Relaxed structures: Fm-3m Al(111) on Pnna BiNbO4(100)

8 cells of Al(111) on 1 of BiNbO4(100), with [1-21] along [001]; the film is strained by +3.8% and +2.2% in the plane and −2.2% along its normal. The learned potential PET-MAD placed the film on the substrate, for up to three pairs of terminations. DFT then relaxed up to 6 Å on each side of the interface, with the rest of the substrate held and the rest of the film rigid, and the same atoms of each slab alone.

The interface (48 Al, 14 Bi, 14 Nb and 56 O atoms), relaxed in r2SCAN+rVV10:
132
Lattice="4.9798 0 0 0 11.6724 0 0 0 46.08" pbc="T T F"
O 2.989 4.325 6.911
O 4.589 1.905 7.147
O 2.463 9.201 7.328
Bi 1.258 6.071 7.716
O 4.842 7.672 7.735
Bi 0.837 0.422 7.974
Nb 3.683 3.263 8.123
Nb 3.575 8.788 8.599
O 2.262 2.027 8.729
O 0.203 4.338 8.822
O 4.408 10.631 8.912
O 2.593 6.926 9.117
O 0.117 1.4 9.835
O 2.665 4.231 9.824
O 2.442 9.409 10.247
Nb 1.329 2.947 10.427
O 4.812 8.131 10.417
Bi 3.637 5.935 10.846
Bi 3.807 11.588 10.895
Nb 1.197 8.729 11.469
O 2.434 2.102 11.613
O 0.058 3.665 11.556
O 2.009 6.948 11.848
O 0.452 10.559 11.822
O 4.563 1.154 12.804
O 2.907 4.682 12.804
O 0.025 8.084 13.133
O 2.465 9.424 13.133
Nb 3.735 2.918 13.193
Bi 1.121 0 13.754
Bi 1.369 5.836 13.754
Nb 3.735 8.754 14.315
O 2.465 2.248 14.375
O 0.025 3.588 14.375
O 2.907 6.99 14.705
O 4.563 10.518 14.705
O 0.417 1.154 15.644
O 2.073 4.682 15.644
Nb 1.245 2.918 16.034
O 4.955 8.084 15.974
O 2.515 9.424 15.974
Bi 3.859 0 16.595
Bi 3.611 5.836 16.595
O 2.515 2.248 17.216
O 4.955 3.588 17.216
Nb 1.245 8.754 17.156
O 2.073 6.99 17.545
O 0.417 10.518 17.545
O 4.563 1.154 18.484
O 2.907 4.682 18.484
O 0.025 8.084 18.814
O 2.465 9.424 18.814
Nb 3.735 2.918 18.874
Bi 1.121 0 19.435
Bi 1.369 5.836 19.435
Nb 3.735 8.754 19.996
O 2.465 2.248 20.056
O 0.025 3.588 20.056
O 2.907 6.99 20.386
O 4.563 10.518 20.386
O 0.472 1.109 21.403
O 2.01 4.733 21.397
O 0.103 7.919 21.484
O 2.397 9.584 21.484
Nb 1.228 2.922 21.694
Bi 3.665 5.838 22.325
Bi 3.795 11.642 22.317
Nb 1.248 8.749 22.694
O 2.494 2.345 22.953
O 4.972 3.537 22.955
O 2.615 7.455 23.326
O 4.867 10.05 23.312
O 2.364 9.893 24.141
O 4.468 1.131 24.165
O 2.967 4.713 24.198
O 0.147 7.623 24.162
Nb 3.734 2.856 24.481
Nb 3.744 8.758 24.754
Bi 1.312 5.597 25.413
Bi 1.2 0.039 25.635
O 4.977 3.647 25.848
O 2.581 2.24 25.914
O 2.789 7.81 26.106
O 4.761 9.761 26.086
Al 2.483 2.234 27.713
Al 4.951 3.682 27.663
Al 2.428 8.011 27.841
Al 0.006 9.506 27.851
Al 2.518 5.09 28.022
Al 4.947 0.828 28.074
Al 4.979 6.589 28.084
Al 2.523 10.954 28.09
Al 1.666 0.77 30.234
Al 4.098 2.256 30.201
Al 1.609 3.65 30.17
Al 4.152 5.098 30.242
Al 1.671 6.57 30.235
Al 4.09 8.071 30.193
Al 1.61 9.485 30.226
Al 4.17 10.956 30.234
Al 3.304 0.748 32.483
Al 0.814 2.207 32.483
Al 3.304 3.666 32.483
Al 0.814 5.125 32.483
Al 3.304 6.584 32.483
Al 0.814 8.043 32.483
Al 3.304 9.502 32.483
Al 0.814 10.961 32.483
Al 4.964 0.748 34.73
Al 2.474 2.207 34.73
Al 4.964 3.666 34.73
Al 2.474 5.125 34.73
Al 4.964 6.584 34.73
Al 2.474 8.043 34.73
Al 4.964 9.502 34.73
Al 2.474 10.961 34.73
Al 1.657 0.744 36.971
Al 4.147 2.203 36.971
Al 1.657 3.662 36.971
Al 4.147 5.121 36.971
Al 1.657 6.58 36.971
Al 4.147 8.04 36.971
Al 1.657 9.499 36.971
Al 4.147 10.958 36.971
Al 3.323 0.739 39.248
Al 0.833 2.198 39.248
Al 3.323 3.657 39.248
Al 0.833 5.116 39.248
Al 3.323 6.575 39.248
Al 0.833 8.034 39.248
Al 3.323 9.493 39.248
Al 0.833 10.952 39.248

The slab of Pnna BiNbO4(100) alone (14 Bi, 14 Nb and 56 O atoms), relaxed in r2SCAN+rVV10:
84
Lattice="4.9798 0 0 0 11.6724 0 0 0 33.6" pbc="T T F"
O 2.989 4.325 7.114
O 4.589 1.905 7.35
O 2.463 9.201 7.531
Bi 1.258 6.071 7.919
O 4.842 7.672 7.938
Bi 0.837 0.422 8.177
Nb 3.683 3.263 8.326
Nb 3.575 8.788 8.802
O 2.262 2.027 8.932
O 0.203 4.338 9.025
O 4.408 10.631 9.115
O 2.593 6.926 9.32
O 0.117 1.4 10.038
O 2.665 4.231 10.027
O 2.442 9.409 10.45
Nb 1.329 2.947 10.63
O 4.812 8.131 10.62
Bi 3.637 5.935 11.049
Bi 3.807 11.588 11.098
Nb 1.197 8.729 11.672
O 2.434 2.102 11.816
O 0.058 3.665 11.759
O 0.452 10.559 12.025
O 2.009 6.948 12.051
O 4.563 1.154 13.007
O 2.907 4.682 13.007
O 0.025 8.084 13.336
O 2.465 9.424 13.336
Nb 3.735 2.918 13.396
Bi 1.121 0 13.957
Bi 1.369 5.836 13.957
Nb 3.735 8.754 14.518
O 2.465 2.248 14.578
O 0.025 3.588 14.578
O 2.907 6.99 14.908
O 4.563 10.518 14.908
O 0.417 1.154 15.847
O 2.073 4.682 15.847
Nb 1.245 2.918 16.237
O 4.955 8.084 16.177
O 2.515 9.424 16.177
Bi 3.859 0 16.798
Bi 3.611 5.836 16.798
O 2.515 2.248 17.419
O 4.955 3.588 17.419
Nb 1.245 8.754 17.359
O 2.073 6.99 17.749
O 0.417 10.518 17.749
O 4.563 1.154 18.687
O 2.907 4.682 18.687
O 0.025 8.084 19.017
O 2.465 9.424 19.017
Nb 3.735 2.918 19.077
Bi 1.121 0 19.638
Bi 1.369 5.836 19.638
Nb 3.735 8.754 20.199
O 2.465 2.248 20.259
O 0.025 3.588 20.259
O 2.907 6.99 20.589
O 4.563 10.518 20.589
O 2.005 4.732 21.549
O 0.456 1.105 21.577
O 0.056 8.015 21.835
O 2.435 9.561 21.779
Nb 1.196 2.946 21.911
Bi 3.808 0.085 22.496
Bi 3.637 5.743 22.539
O 4.82 3.545 22.969
Nb 1.331 8.725 22.974
O 2.449 2.268 23.133
O 2.671 7.436 23.575
O 0.127 10.278 23.55
O 2.578 4.755 24.271
O 4.407 1.04 24.476
O 0.22 7.328 24.567
O 2.266 9.645 24.662
Nb 3.566 2.889 24.78
Nb 3.69 8.391 25.268
Bi 0.837 11.244 25.415
O 4.836 4.007 25.629
Bi 1.262 5.592 25.694
O 2.459 2.485 26.059
O 4.579 9.764 26.234
O 3.013 7.326 26.484

The strained slab of Fm-3m Al(111) alone (48 Al atoms), relaxed in r2SCAN+rVV10:
48
Lattice="4.9798 0 0 0 11.6724 0 0 0 25.6" pbc="T T F"
Al 4.953 0.76 7.159
Al 2.463 2.219 7.159
Al 4.953 3.678 7.159
Al 2.463 5.137 7.159
Al 4.953 6.596 7.159
Al 2.463 8.055 7.159
Al 4.953 9.514 7.159
Al 2.463 10.973 7.159
Al 1.641 0.756 9.435
Al 4.131 2.215 9.435
Al 1.641 3.674 9.435
Al 4.131 5.133 9.435
Al 1.641 6.592 9.435
Al 4.131 8.051 9.435
Al 1.641 9.51 9.435
Al 4.131 10.969 9.435
Al 3.309 0.756 11.677
Al 0.819 2.215 11.677
Al 3.309 3.674 11.677
Al 0.819 5.133 11.677
Al 3.309 6.592 11.677
Al 0.819 8.051 11.677
Al 3.309 9.511 11.677
Al 0.819 10.97 11.677
Al 4.969 0.756 13.923
Al 2.479 2.215 13.923
Al 4.969 3.674 13.923
Al 2.479 5.133 13.923
Al 4.969 6.592 13.923
Al 2.479 8.051 13.923
Al 4.969 9.511 13.923
Al 2.479 10.97 13.923
Al 1.663 0.752 16.165
Al 4.153 2.212 16.165
Al 1.663 3.671 16.165
Al 4.153 5.13 16.165
Al 1.663 6.589 16.165
Al 4.153 8.048 16.165
Al 1.663 9.507 16.165
Al 4.153 10.966 16.165
Al 3.328 0.747 18.441
Al 0.838 2.206 18.441
Al 3.328 3.665 18.441
Al 0.838 5.124 18.441
Al 3.328 6.583 18.441
Al 0.838 8.042 18.441
Al 3.328 9.501 18.441
Al 0.838 10.96 18.441
